Relaxed structures from a DFT study of the reaction O-Si(nPr)Cl2* + H2O → O-Si(nPr)Cl(OH)* + HCl (co-reactant's ligand exchange; following O-H* + Si(nPr)Cl3 → O-Si(nPr)Cl2* + HCl; the grafted Si is bonded to one O of the surface) on amorphous SiO2 with 4.1 OH per nm²

They can include metastable forms and reference structures, such as a clean host or a free molecule. Learned potentials proposed many of the starting structures, and made any amorphous part.

A slab (C3Cl2H18O60Si30), relaxed in r2SCAN+rVV10 with the first 34 atoms held:
113
Lattice="12.0481 0 0 -0.1842 12.0409 0 0 0 25" pbc="T T F"
H 6.495 8.504 6
H 1.397 2.37 6.221
H 5.891 4.253 6.189
H 11.44 11.547 6.235
O 0.269 11.591 6.618
O 0.771 2.226 6.933
O 8.161 3.645 7.092
H 10.633 4.226 7.212
Si 6.606 3.958 7.436
Si 6.571 8.685 7.449
Si 0.771 0.764 7.654
O 7.192 10.182 7.744
H 2.94 4.14 7.884
Si 9.444 3.98 8.027
O 5.941 2.668 8.148
O 7.549 7.546 8.092
O 5.076 8.57 8.086
O 2.237 0.405 8.21
O 6.488 5.182 8.481
O 9.145 0.083 8.704
O 11.695 0.874 8.784
O 9.067 5.368 8.81
O 3.884 10.753 8.875
O 9.703 2.679 8.951
Si 7.654 6.183 8.968
Si 7.948 10.878 9.001
Si 3.326 0.06 9.347
Si 10.2 1.178 9.301
Si 4.285 9.267 9.312
O 8.806 9.659 9.647
O 2.968 8.441 9.835
O 6.863 11.426 10.101
O 5.329 9.28 10.562
O 2.308 11.819 10.685
Si 3.016 4.297 9.329
O 3.01 5.892 9.464
O 4.47 1.165 9.661
Si 5.366 2.515 9.67
O 4.383 3.747 9.989
O 1.803 3.595 10.147
O 7.318 6.42 10.535
Si 2.849 7.022 10.575
O 6.527 2.622 10.811
O 10.354 1.096 10.902
Si 9.195 9.472 11.216
O 1.404 6.791 11.281
O 11.726 3.282 11.547
O 10.681 9.994 11.508
O 4.131 7.032 11.582
Si 1.293 3.314 11.66
O 8.998 7.958 11.712
Si 7.108 11.493 11.706
O 9.041 3.182 11.776
Si 10.45 2.366 11.912
Si 4.96 8.404 11.912
O 7.968 0.864 12.036
Si 7.608 2.436 12.012
Si 7.652 7.082 11.965
Si 2.009 0.28 12.137
O 8.179 10.363 12.103
O 1.943 1.915 12.202
O 0.338 11.777 12.387
O 6.405 7.999 12.491
O 1.688 4.575 12.638
Si 1.175 6.125 12.748
O 5.867 11.33 12.73
O 3.966 9.267 12.845
Si 11.422 10.569 12.822
O 7.934 6.046 13.166
O 2.767 11.635 13.272
O 10.731 1.829 13.403
O 11.717 6.142 13.36
O 0.217 9.308 13.381
O 7.131 2.762 13.522
O 1.966 7.173 13.721
O 10.365 11.228 13.886
Si 3.373 10.283 13.957
Si 1.176 8.454 14.378
Si 5.957 11.285 14.384
Si 10.3 0.701 14.474
H 4.15 2.819 14.451
H 8.027 10.435 14.547
Si 8.244 6.458 14.723
O 9.71 7.184 14.73
O 8.754 0.958 14.821
H 1.963 1.519 14.791
H 3.386 4.368 14.805
Si 7.385 1.865 14.882
Si 11.201 6.609 14.851
O 2.285 9.505 14.881
O 7.133 10.268 14.867
O 4.574 10.686 14.938
O 6.231 0.737 14.954
H 1.158 3.06 14.983
H 7.039 8.336 15.142
C 3.861 3.496 15.26
O 7.12 7.397 15.366
O 0.166 7.749 15.442
C 1.666 2.262 15.54
O 8.365 5.105 15.619
O 11.207 0.868 15.789
H 4.773 3.826 15.761
O 11.102 5.322 15.843
H 9.264 4.949 15.955
H 7.559 3.71 16.073
C 2.921 2.801 16.237
O 7.301 2.773 16.187
H 11.806 5.01 16.417
Si 0.413 1.456 16.622
H 3.445 1.974 16.724
H 2.637 3.495 17.034
Cl 1.049 11.953 17.666
Cl 11.732 2.832 17.969

A slab (C3Cl2H18O60Si30), relaxed in r2SCAN+rVV10 with the first 34 atoms held:
113
Lattice="12.0481 0 0 -0.1842 12.0409 0 0 0 25" pbc="T T F"
H 6.495 8.504 6
H 1.397 2.37 6.221
H 5.891 4.253 6.189
H 11.44 11.547 6.236
O 0.269 11.591 6.618
O 0.771 2.226 6.933
O 8.161 3.645 7.092
H 10.633 4.226 7.212
Si 6.606 3.958 7.436
Si 6.571 8.685 7.449
Si 0.771 0.764 7.654
O 7.192 10.182 7.744
H 2.94 4.14 7.884
Si 9.444 3.98 8.027
O 5.941 2.668 8.148
O 7.549 7.546 8.092
O 5.076 8.57 8.086
O 2.237 0.405 8.21
O 6.488 5.182 8.481
O 9.145 0.083 8.704
O 11.695 0.874 8.784
O 9.067 5.368 8.81
O 3.884 10.753 8.875
O 9.703 2.679 8.951
Si 7.654 6.183 8.968
Si 7.948 10.878 9.001
Si 3.326 0.06 9.347
Si 10.2 1.178 9.301
Si 4.285 9.267 9.312
O 8.806 9.659 9.647
O 2.968 8.441 9.835
O 6.863 11.426 10.101
O 5.329 9.28 10.562
O 2.308 11.819 10.685
Si 3.013 4.294 9.329
O 3.006 5.889 9.464
O 4.471 1.164 9.66
Si 5.366 2.514 9.671
O 4.383 3.746 9.988
O 1.801 3.589 10.147
O 7.321 6.419 10.536
Si 2.848 7.021 10.573
O 6.526 2.616 10.815
O 10.353 1.097 10.902
Si 9.197 9.47 11.214
O 1.402 6.799 11.28
O 10.684 9.994 11.493
O 11.731 3.28 11.56
O 4.132 7.028 11.577
Si 1.3 3.314 11.665
O 9.002 7.958 11.715
Si 7.108 11.491 11.704
O 9.04 3.181 11.773
Si 10.45 2.367 11.913
Si 4.962 8.399 11.909
O 7.97 0.859 12.043
Si 7.609 2.432 12.015
Si 7.656 7.079 11.967
Si 2.01 0.286 12.139
O 8.179 10.359 12.104
O 1.954 1.917 12.206
O 0.333 11.79 12.381
O 6.407 7.996 12.489
O 1.706 4.582 12.627
Si 1.181 6.125 12.745
O 5.864 11.326 12.725
O 3.967 9.259 12.844
Si 11.426 10.573 12.804
O 7.941 6.046 13.169
O 2.761 11.628 13.272
O 10.712 1.822 13.402
O 11.722 6.134 13.36
O 0.234 9.32 13.359
O 7.138 2.753 13.529
O 1.968 7.179 13.715
Si 3.372 10.277 13.949
O 10.353 11.215 13.865
Si 1.172 8.456 14.367
H 8.003 10.367 14.447
Si 5.957 11.275 14.376
Si 10.295 0.683 14.463
Si 8.243 6.453 14.729
O 9.704 7.191 14.749
Si 11.195 6.606 14.847
O 7.134 10.252 14.849
O 8.763 0.958 14.851
Si 7.386 1.857 14.89
O 2.283 9.505 14.881
O 4.571 10.682 14.934
O 6.239 0.722 14.957
H 7.03 8.326 15.146
Cl 1.264 2.951 15.402
O 7.11 7.386 15.368
O 0.149 7.767 15.422
O 8.365 5.099 15.622
O 11.245 0.81 15.761
H 11.82 4.687 15.901
H 9.271 4.94 15.94
O 11.106 5.337 15.86
H 7.535 3.703 16.086
O 7.28 2.765 16.193
H 1.667 11.679 16.327
Si 0.373 1.517 16.607
H 3.438 1.476 16.877
C 1.644 0.313 17.167
H 3.953 11.172 17.473
C 2.949 0.929 17.688
H 0.993 11.732 17.941
Cl 11.575 2.536 18.161
C 3.716 11.914 18.237
H 2.725 1.667 18.466
H 4.836 0.326 18.566
H 3.274 11.392 19.089

A slab (C3Cl2H18O60Si30), relaxed in r2SCAN+rVV10 with the first 34 atoms held:
113
Lattice="12.0481 0 0 -0.1842 12.0409 0 0 0 25" pbc="T T F"
H 6.495 8.504 6
H 1.397 2.37 6.221
H 5.891 4.253 6.189
H 11.44 11.547 6.235
O 0.269 11.591 6.618
O 0.771 2.226 6.933
O 8.161 3.645 7.092
H 10.633 4.226 7.212
Si 6.606 3.958 7.436
Si 6.571 8.685 7.449
Si 0.771 0.764 7.654
O 7.192 10.182 7.744
H 2.94 4.14 7.884
Si 9.444 3.98 8.027
O 5.941 2.668 8.148
O 7.549 7.546 8.092
O 5.076 8.57 8.086
O 2.237 0.405 8.21
O 6.488 5.182 8.481
O 9.145 0.083 8.704
O 11.695 0.874 8.784
O 9.067 5.368 8.81
O 3.884 10.753 8.875
O 9.703 2.679 8.951
Si 7.654 6.183 8.968
Si 7.948 10.878 9.001
Si 3.326 0.06 9.347
Si 10.2 1.178 9.301
Si 4.285 9.267 9.312
O 8.806 9.659 9.647
O 2.968 8.441 9.835
O 6.863 11.426 10.101
O 5.329 9.28 10.562
O 2.308 11.819 10.685
Si 3.014 4.294 9.33
O 3.008 5.89 9.463
O 4.471 1.164 9.66
Si 5.367 2.514 9.671
O 4.384 3.746 9.988
O 1.803 3.592 10.151
O 7.321 6.42 10.536
Si 2.849 7.021 10.573
O 6.528 2.616 10.814
O 10.352 1.097 10.902
Si 9.198 9.469 11.213
O 1.405 6.796 11.281
O 10.687 9.993 11.489
O 11.731 3.28 11.559
O 4.134 7.029 11.577
Si 1.3 3.314 11.668
O 9.002 7.958 11.715
Si 7.109 11.489 11.704
O 9.04 3.18 11.775
Si 10.451 2.365 11.913
Si 4.961 8.4 11.91
O 7.968 0.858 12.046
Si 7.609 2.432 12.016
Si 7.656 7.08 11.967
Si 2.012 0.285 12.14
O 8.181 10.359 12.103
O 1.954 1.918 12.209
O 0.334 11.789 12.38
O 6.408 7.997 12.49
O 1.702 4.58 12.634
Si 1.181 6.126 12.747
O 5.864 11.317 12.721
O 3.965 9.258 12.845
Si 11.426 10.572 12.801
O 7.94 6.045 13.167
O 2.764 11.629 13.272
O 10.717 1.821 13.403
O 11.721 6.138 13.359
O 0.233 9.319 13.356
O 7.136 2.755 13.528
O 1.967 7.179 13.718
O 10.349 11.214 13.857
Si 3.372 10.278 13.952
Si 1.171 8.458 14.368
H 8.002 10.351 14.425
Si 5.961 11.268 14.372
Si 10.295 0.68 14.46
Si 8.243 6.447 14.729
O 9.701 7.19 14.749
Si 11.194 6.609 14.846
O 7.139 10.246 14.843
O 6.244 0.715 14.948
O 8.765 0.965 14.85
Si 7.384 1.857 14.888
O 2.28 9.509 14.883
O 4.575 10.676 14.936
H 7.026 8.315 15.149
Cl 1.261 2.925 15.449
O 7.107 7.375 15.371
O 0.146 7.771 15.422
O 8.369 5.09 15.617
O 11.245 0.792 15.758
H 11.821 4.692 15.908
H 9.276 4.933 15.935
O 11.106 5.34 15.858
H 7.53 3.698 16.088
O 7.269 2.762 16.193
H 1.662 11.723 16.577
Si 0.306 1.537 16.66
H 4.189 0.491 16.827
H 3.58 2.143 16.834
C 1.458 0.305 17.393
C 3.817 1.29 17.471
H 0.608 11.691 17.971
H 4.633 1.59 18.128
Cl 11.403 2.625 18.105
C 2.611 0.816 18.273
H 2.92 0 18.93
H 2.253 1.613 18.932

A slab (C3Cl2H18O60Si30), relaxed in r2SCAN+rVV10 with the first 34 atoms held:
113
Lattice="12.0481 0 0 -0.1842 12.0409 0 0 0 25" pbc="T T F"
H 6.495 8.504 6
H 1.397 2.37 6.221
H 5.891 4.253 6.189
H 11.44 11.547 6.236
O 0.269 11.59 6.618
O 0.771 2.226 6.933
O 8.161 3.645 7.092
H 10.634 4.226 7.212
Si 6.606 3.958 7.436
Si 6.571 8.685 7.449
Si 0.771 0.764 7.654
O 7.192 10.182 7.744
H 2.94 4.14 7.884
Si 9.444 3.98 8.027
O 5.941 2.668 8.148
O 7.549 7.546 8.092
O 5.076 8.57 8.086
O 2.237 0.405 8.21
O 6.488 5.182 8.481
O 9.145 0.083 8.704
O 11.695 0.874 8.784
O 9.067 5.368 8.81
O 3.884 10.753 8.875
O 9.703 2.679 8.951
Si 7.654 6.183 8.968
Si 7.948 10.878 9
Si 3.326 0.06 9.346
Si 10.2 1.178 9.301
Si 4.285 9.267 9.312
O 8.806 9.659 9.647
O 2.968 8.441 9.835
O 6.863 11.426 10.101
O 5.329 9.28 10.562
O 2.308 11.819 10.685
Si 3.014 4.295 9.33
O 3.006 5.891 9.464
O 4.47 1.165 9.66
Si 5.367 2.515 9.671
O 4.384 3.748 9.987
O 1.804 3.591 10.152
O 7.323 6.419 10.537
Si 2.849 7.021 10.574
O 6.526 2.619 10.816
O 10.355 1.097 10.901
Si 9.199 9.469 11.212
O 1.407 6.795 11.286
O 10.689 9.99 11.485
O 11.731 3.284 11.557
O 4.134 7.029 11.578
Si 1.3 3.315 11.669
O 9.004 7.957 11.713
Si 7.111 11.489 11.705
O 9.041 3.183 11.768
Si 10.451 2.369 11.909
Si 4.964 8.399 11.91
O 7.97 0.859 12.04
Si 7.611 2.433 12.014
Si 7.659 7.08 11.967
Si 2.011 0.285 12.139
O 8.184 10.36 12.101
O 1.95 1.917 12.211
O 0.335 11.786 12.379
O 6.409 7.997 12.489
O 1.704 4.579 12.637
O 5.869 11.32 12.729
Si 1.184 6.124 12.752
O 3.968 9.259 12.846
Si 11.429 10.566 12.798
O 7.945 6.049 13.171
O 2.765 11.63 13.27
O 10.715 1.824 13.399
O 11.725 6.137 13.367
O 0.235 9.312 13.353
O 7.149 2.755 13.53
O 1.972 7.177 13.722
Si 3.374 10.28 13.949
O 10.354 11.209 13.856
Si 1.175 8.457 14.368
Si 5.959 11.277 14.381
Si 10.301 0.678 14.451
H 8.022 10.412 14.539
Si 8.246 6.457 14.731
O 8.768 0.943 14.843
O 9.708 7.194 14.754
Si 7.397 1.855 14.888
Si 11.199 6.61 14.854
O 2.282 9.51 14.879
O 7.129 10.252 14.865
O 4.571 10.684 14.937
O 6.245 0.726 14.953
H 7.031 8.329 15.14
O 7.113 7.391 15.369
O 0.152 7.774 15.428
Cl 1.29 2.949 15.543
O 8.368 5.104 15.625
O 11.259 0.798 15.741
H 11.828 4.696 15.921
H 9.273 4.946 15.947
O 11.111 5.342 15.868
H 7.552 3.702 16.082
O 7.31 2.761 16.193
H 2.033 12.036 16.376
Si 0.342 1.482 16.661
H 0.155 10.527 17.045
C 1.577 0.246 17.231
H 2.514 9.768 17.535
C 0.764 11.014 17.814
H 2.234 0.726 17.965
Cl 11.454 2.435 18.204
C 1.818 10.042 18.329
H 0.077 11.278 18.624
H 1.359 9.128 18.708
H 2.397 10.49 19.139

A slab (C3Cl2H18O60Si30), relaxed in r2SCAN+rVV10 with the first 34 atoms held:
113
Lattice="12.0481 0 0 -0.1842 12.0409 0 0 0 27.5" pbc="T T F"
H 6.495 8.504 6
H 1.397 2.37 6.221
H 5.891 4.253 6.189
H 11.44 11.547 6.236
O 0.269 11.59 6.618
O 0.771 2.226 6.933
O 8.161 3.645 7.092
H 10.634 4.226 7.212
Si 6.606 3.958 7.436
Si 6.571 8.685 7.449
Si 0.771 0.764 7.654
O 7.192 10.182 7.744
H 2.94 4.14 7.884
Si 9.444 3.98 8.027
O 5.941 2.668 8.148
O 7.549 7.546 8.092
O 5.076 8.57 8.086
O 2.237 0.405 8.21
O 6.488 5.182 8.481
O 9.145 0.083 8.704
O 11.695 0.874 8.784
O 9.067 5.368 8.81
O 3.884 10.753 8.875
O 9.703 2.679 8.951
Si 7.654 6.183 8.968
Si 7.948 10.878 9
Si 3.326 0.06 9.346
Si 10.2 1.178 9.301
Si 4.285 9.267 9.312
O 8.806 9.659 9.647
O 2.968 8.441 9.835
O 6.863 11.426 10.101
O 5.329 9.28 10.562
O 2.308 11.819 10.685
Si 3.013 4.295 9.33
O 3.004 5.89 9.464
O 4.47 1.165 9.66
Si 5.367 2.515 9.671
O 4.384 3.748 9.987
O 1.804 3.59 10.151
O 7.323 6.418 10.537
Si 2.849 7.022 10.575
O 6.526 2.618 10.816
O 10.356 1.098 10.901
Si 9.199 9.469 11.212
O 1.406 6.796 11.287
O 10.689 9.99 11.485
O 11.731 3.284 11.557
O 4.134 7.029 11.578
Si 1.3 3.315 11.669
O 9.004 7.957 11.713
Si 7.11 11.489 11.705
O 9.041 3.183 11.768
Si 10.452 2.369 11.909
Si 4.964 8.399 11.91
O 7.97 0.859 12.04
Si 7.611 2.433 12.014
Si 7.659 7.08 11.967
Si 2.011 0.285 12.14
O 8.184 10.36 12.101
O 1.949 1.917 12.211
O 0.335 11.785 12.379
O 6.409 7.996 12.489
O 1.704 4.579 12.636
O 5.869 11.321 12.728
Si 1.184 6.125 12.752
O 3.969 9.259 12.846
Si 11.429 10.566 12.798
O 7.946 6.049 13.171
O 2.765 11.631 13.27
O 10.715 1.824 13.398
O 11.725 6.136 13.368
O 0.234 9.312 13.354
O 7.149 2.755 13.53
O 1.972 7.178 13.722
Si 3.375 10.281 13.949
O 10.353 11.209 13.855
Si 1.174 8.457 14.368
Si 5.959 11.277 14.381
Si 10.301 0.678 14.451
H 8.02 10.405 14.524
Si 8.247 6.457 14.731
O 8.769 0.946 14.844
O 9.708 7.195 14.753
Si 7.397 1.855 14.888
Si 11.199 6.61 14.855
O 2.281 9.511 14.879
O 7.13 10.252 14.862
O 4.572 10.684 14.937
O 6.246 0.726 14.953
H 7.032 8.33 15.141
O 7.113 7.391 15.369
O 0.152 7.773 15.428
Cl 1.289 2.95 15.539
O 8.369 5.104 15.625
O 11.261 0.797 15.74
H 11.826 4.695 15.921
H 9.274 4.947 15.947
O 11.11 5.343 15.87
H 7.552 3.702 16.082
O 7.308 2.762 16.193
H 2.223 0.002 16.381
Si 0.342 1.484 16.659
H 0.159 10.53 17.036
C 1.578 0.25 17.233
H 2.515 9.771 17.538
C 0.763 11.016 17.809
H 2.229 0.729 17.972
Cl 11.453 2.44 18.2
C 1.815 10.044 18.329
H 0.07 11.277 18.616
H 1.353 9.129 18.705
H 2.389 10.491 19.142

A slab (C3Cl2H20O61Si30), relaxed in r2SCAN+rVV10 with the first 34 atoms held:
116
Lattice="12.0481 0 0 -0.1842 12.0409 0 0 0 27.5" pbc="T T F"
H 6.495 8.504 6
H 1.397 2.37 6.221
H 5.891 4.253 6.189
H 11.44 11.547 6.236
O 0.269 11.59 6.618
O 0.771 2.226 6.933
O 8.161 3.645 7.092
H 10.634 4.226 7.212
Si 6.606 3.958 7.436
Si 6.571 8.685 7.449
Si 0.771 0.764 7.654
O 7.192 10.182 7.744
H 2.94 4.14 7.884
Si 9.444 3.98 8.027
O 5.941 2.668 8.148
O 7.549 7.546 8.092
O 5.076 8.57 8.086
O 2.237 0.405 8.21
O 6.488 5.182 8.481
O 9.145 0.083 8.704
O 11.695 0.874 8.784
O 9.067 5.368 8.81
O 3.884 10.753 8.875
O 9.703 2.679 8.951
Si 7.654 6.183 8.968
Si 7.948 10.878 9
Si 3.326 0.06 9.346
Si 10.2 1.178 9.301
Si 4.285 9.267 9.312
O 8.806 9.659 9.647
O 2.968 8.441 9.835
O 6.863 11.426 10.101
O 5.329 9.28 10.562
O 2.308 11.819 10.685
Si 3.011 4.297 9.326
O 3.011 5.893 9.453
O 4.47 1.165 9.661
Si 5.359 2.519 9.664
O 4.379 3.749 9.988
O 1.802 3.586 10.141
O 7.34 6.408 10.545
Si 2.844 7.018 10.569
O 6.527 2.636 10.797
O 10.346 1.093 10.902
Si 9.191 9.482 11.223
O 1.398 6.78 11.263
O 11.734 3.266 11.545
O 10.672 10.01 11.526
O 4.13 7.025 11.573
Si 1.302 3.308 11.659
O 9 7.97 11.727
Si 7.101 11.501 11.703
O 9.046 3.192 11.755
Si 10.451 2.367 11.905
Si 4.958 8.395 11.906
O 7.958 0.876 12.029
Si 7.613 2.45 11.984
Si 7.659 7.084 11.975
Si 2.009 0.278 12.141
O 8.171 10.373 12.107
O 1.959 1.913 12.206
O 0.328 11.793 12.377
O 6.405 7.997 12.478
O 1.694 4.569 12.627
Si 1.164 6.115 12.734
O 5.85 11.356 12.72
O 3.979 9.26 12.847
Si 11.437 10.574 12.833
O 7.938 6.082 13.211
O 11.702 6.15 13.327
O 2.751 11.607 13.27
O 10.697 1.837 13.404
O 0.238 9.319 13.381
O 7.14 2.787 13.499
O 1.966 7.161 13.696
O 10.401 11.236 13.924
Si 3.362 10.26 13.958
Si 1.168 8.424 14.377
Si 5.92 11.33 14.371
Si 10.29 0.707 14.474
H 3.629 3.375 14.473
H 8.031 10.639 14.628
O 8.717 0.899 14.781
Si 7.39 1.856 14.826
H 1.311 2.519 14.761
Si 8.198 6.558 14.758
O 6.181 0.794 14.93
Si 11.252 6.49 14.882
O 9.74 7.043 14.883
O 2.3 9.456 14.882
O 7.138 10.374 14.876
O 4.561 10.699 14.934
H 7.172 8.608 15.053
H 2.481 1.343 15.342
O 7.185 7.667 15.296
O 0.16 7.715 15.424
C 2.055 2.333 15.542
C 3.156 3.382 15.457
H 2.753 4.383 15.629
O 7.995 5.252 15.714
O 11.113 0.977 15.823
O 11.485 5.176 15.771
H 7.409 3.758 15.911
O 7.443 2.795 16.127
H 3.93 3.194 16.205
H 10.802 4.71 16.291
H 8.496 5.261 16.543
C 1.348 2.334 16.904
H 9.048 3.224 17.031
Si 0.104 0.988 17.055
H 0.846 3.296 17.059
Cl 0.816 11.197 17.131
O 9.686 3.884 17.361
H 2.072 2.219 17.718
H 10.087 3.488 18.142
Cl 11.051 1.202 18.788

A slab (C3Cl2H20O61Si30), relaxed in r2SCAN+rVV10 with the first 34 atoms held:
116
Lattice="12.0481 0 0 -0.1842 12.0409 0 0 0 27.5" pbc="T T F"
H 6.495 8.504 6
H 1.397 2.37 6.221
H 5.891 4.253 6.189
H 11.44 11.547 6.236
O 0.269 11.59 6.618
O 0.771 2.226 6.933
O 8.161 3.645 7.092
H 10.634 4.226 7.212
Si 6.606 3.958 7.436
Si 6.571 8.685 7.449
Si 0.771 0.764 7.654
O 7.192 10.182 7.744
H 2.94 4.14 7.884
Si 9.444 3.98 8.027
O 5.941 2.668 8.148
O 7.549 7.546 8.092
O 5.076 8.57 8.086
O 2.237 0.405 8.21
O 6.488 5.182 8.481
O 9.145 0.083 8.704
O 11.695 0.874 8.784
O 9.067 5.368 8.81
O 3.884 10.753 8.875
O 9.703 2.679 8.951
Si 7.654 6.183 8.968
Si 7.948 10.878 9
Si 3.326 0.06 9.346
Si 10.2 1.178 9.301
Si 4.285 9.267 9.312
O 8.806 9.659 9.647
O 2.968 8.441 9.835
O 6.863 11.426 10.101
O 5.329 9.28 10.562
O 2.308 11.819 10.685
Si 3.013 4.296 9.329
O 3.004 5.892 9.459
O 4.47 1.166 9.661
Si 5.364 2.517 9.669
O 4.382 3.749 9.987
O 1.804 3.593 10.153
O 7.341 6.415 10.543
Si 2.847 7.02 10.573
O 6.527 2.625 10.81
O 10.357 1.098 10.902
Si 9.197 9.475 11.215
O 1.403 6.788 11.281
O 10.685 10.004 11.486
O 11.735 3.28 11.562
O 4.132 7.025 11.575
Si 1.304 3.313 11.67
O 9.01 7.965 11.725
Si 7.108 11.495 11.703
O 9.044 3.187 11.764
Si 10.451 2.37 11.909
Si 4.965 8.394 11.906
O 7.97 0.866 12.031
Si 7.613 2.44 12.005
Si 7.667 7.079 11.978
Si 2.015 0.286 12.14
O 8.181 10.367 12.103
O 1.958 1.917 12.211
O 0.337 11.793 12.382
O 6.411 7.996 12.478
O 1.703 4.575 12.643
Si 1.178 6.12 12.749
O 5.86 11.337 12.72
O 3.97 9.255 12.841
Si 11.434 10.571 12.797
O 7.953 6.07 13.199
O 0.239 9.315 13.346
O 2.766 11.626 13.271
O 10.709 1.826 13.402
O 11.72 6.126 13.368
O 7.148 2.762 13.52
O 1.965 7.172 13.719
Si 3.376 10.273 13.945
O 10.369 11.211 13.869
Si 1.168 8.453 14.364
Si 5.947 11.303 14.371
Si 10.289 0.681 14.45
H 8.037 10.521 14.519
O 8.743 0.911 14.812
Si 8.194 6.501 14.768
O 6.213 0.754 14.943
Si 7.395 1.854 14.871
Si 11.232 6.553 14.884
O 9.724 7.077 14.872
O 2.281 9.505 14.874
O 7.155 10.324 14.854
O 4.575 10.681 14.932
H 7.148 8.53 15.07
O 7.152 7.589 15.306
O 0.145 7.775 15.422
Cl 1.433 2.765 15.557
O 8.07 5.182 15.683
O 11.202 0.832 15.771
H 0.012 4.639 15.77
O 11.343 5.276 15.888
H 7.484 3.73 15.969
O 7.373 2.77 16.171
H 1.967 11.781 16.378
H 8.545 5.194 16.566
Si 0.38 1.368 16.662
H -0.047 10.395 16.823
C 1.482 0 17.205
H 10.274 4.927 17.449
H 2.195 9.438 17.517
C 0.518 10.801 17.668
O 9.41 4.938 17.892
H 2.126 0.376 18.008
H 9.243 4.022 18.137
C 1.432 9.727 18.242
Cl 11.637 2.359 18.274
H 11.821 11.087 18.418
H 0.865 8.835 18.513
H 1.944 10.089 19.136

A slab (C3Cl2H20O61Si30), relaxed in r2SCAN+rVV10 with the first 34 atoms held:
116
Lattice="12.0481 0 0 -0.1842 12.0409 0 0 0 27.5" pbc="T T F"
H 6.495 8.504 6
H 1.397 2.37 6.221
H 5.891 4.253 6.189
H 11.44 11.547 6.236
O 0.269 11.59 6.618
O 0.771 2.226 6.933
O 8.161 3.645 7.092
H 10.634 4.226 7.212
Si 6.606 3.958 7.436
Si 6.571 8.685 7.449
Si 0.771 0.764 7.654
O 7.192 10.182 7.744
H 2.94 4.14 7.884
Si 9.444 3.98 8.027
O 5.941 2.668 8.148
O 7.549 7.546 8.092
O 5.076 8.57 8.086
O 2.237 0.405 8.21
O 6.488 5.182 8.481
O 9.145 0.083 8.704
O 11.695 0.874 8.784
O 9.067 5.368 8.81
O 3.884 10.753 8.875
O 9.703 2.679 8.951
Si 7.654 6.183 8.968
Si 7.948 10.878 9
Si 3.326 0.06 9.346
Si 10.2 1.178 9.301
Si 4.285 9.267 9.312
O 8.806 9.659 9.647
O 2.968 8.441 9.835
O 6.863 11.426 10.101
O 5.329 9.28 10.562
O 2.308 11.819 10.685
Si 3.012 4.297 9.329
O 3.01 5.893 9.453
O 4.472 1.164 9.662
Si 5.363 2.517 9.667
O 4.383 3.749 9.988
O 1.805 3.593 10.153
O 7.336 6.412 10.542
Si 2.843 7.018 10.571
O 6.532 2.626 10.804
O 10.346 1.09 10.904
Si 9.196 9.478 11.217
O 1.4 6.781 11.271
O 10.678 10.011 11.502
O 11.737 3.26 11.555
O 4.134 7.022 11.569
Si 1.305 3.312 11.672
O 9.004 7.967 11.723
Si 7.103 11.494 11.702
O 9.051 3.179 11.769
Si 10.458 2.357 11.917
Si 4.96 8.392 11.902
O 7.959 0.865 12.047
Si 7.616 2.441 11.997
Si 7.659 7.085 11.971
Si 2.014 0.286 12.141
O 8.176 10.368 12.105
O 1.969 1.917 12.209
O 0.33 11.804 12.378
O 6.408 8.003 12.476
O 1.689 4.575 12.64
Si 1.159 6.119 12.743
O 5.849 11.335 12.712
O 3.971 9.254 12.838
Si 11.436 10.579 12.809
O 7.93 6.077 13.2
O 11.696 6.166 13.335
O 0.251 9.331 13.35
O 2.757 11.613 13.271
O 10.714 1.822 13.415
O 7.148 2.776 13.513
O 1.963 7.168 13.703
Si 3.37 10.263 13.945
O 10.383 11.221 13.896
Si 1.165 8.438 14.359
Si 5.937 11.304 14.361
Si 10.309 0.69 14.484
H 8.033 10.521 14.483
O 8.755 0.933 14.836
Si 7.398 1.848 14.842
Si 8.188 6.548 14.75
O 7.157 10.34 14.846
O 6.213 0.76 14.926
Si 11.231 6.532 14.882
O 9.717 7.085 14.851
O 2.291 9.477 14.872
O 4.572 10.681 14.928
H 7.133 8.569 15.061
O 7.147 7.628 15.298
O 0.139 7.766 15.41
Cl 1.583 2.534 15.654
O 8.026 5.229 15.688
O 11.18 0.852 15.832
O 11.461 5.272 15.835
H 7.352 3.746 15.933
O 7.381 2.785 16.147
H 10.772 4.698 16.219
H 1.85 11.4 16.227
H 8.584 5.188 16.479
Si 0.476 1.165 16.676
H 11.855 10.142 16.803
H 8.999 3.173 17
C 1.267 11.708 17.099
O 9.665 3.836 17.26
H 2.017 9.073 17.464
C 0.424 10.535 17.618
H 10.234 3.416 17.917
H 2.001 12.017 17.853
C 1.288 9.422 18.197
H 11.773 10.887 18.384
Cl 11.94 1.996 18.483
H 0.68 8.569 18.5
H 1.838 9.778 19.071
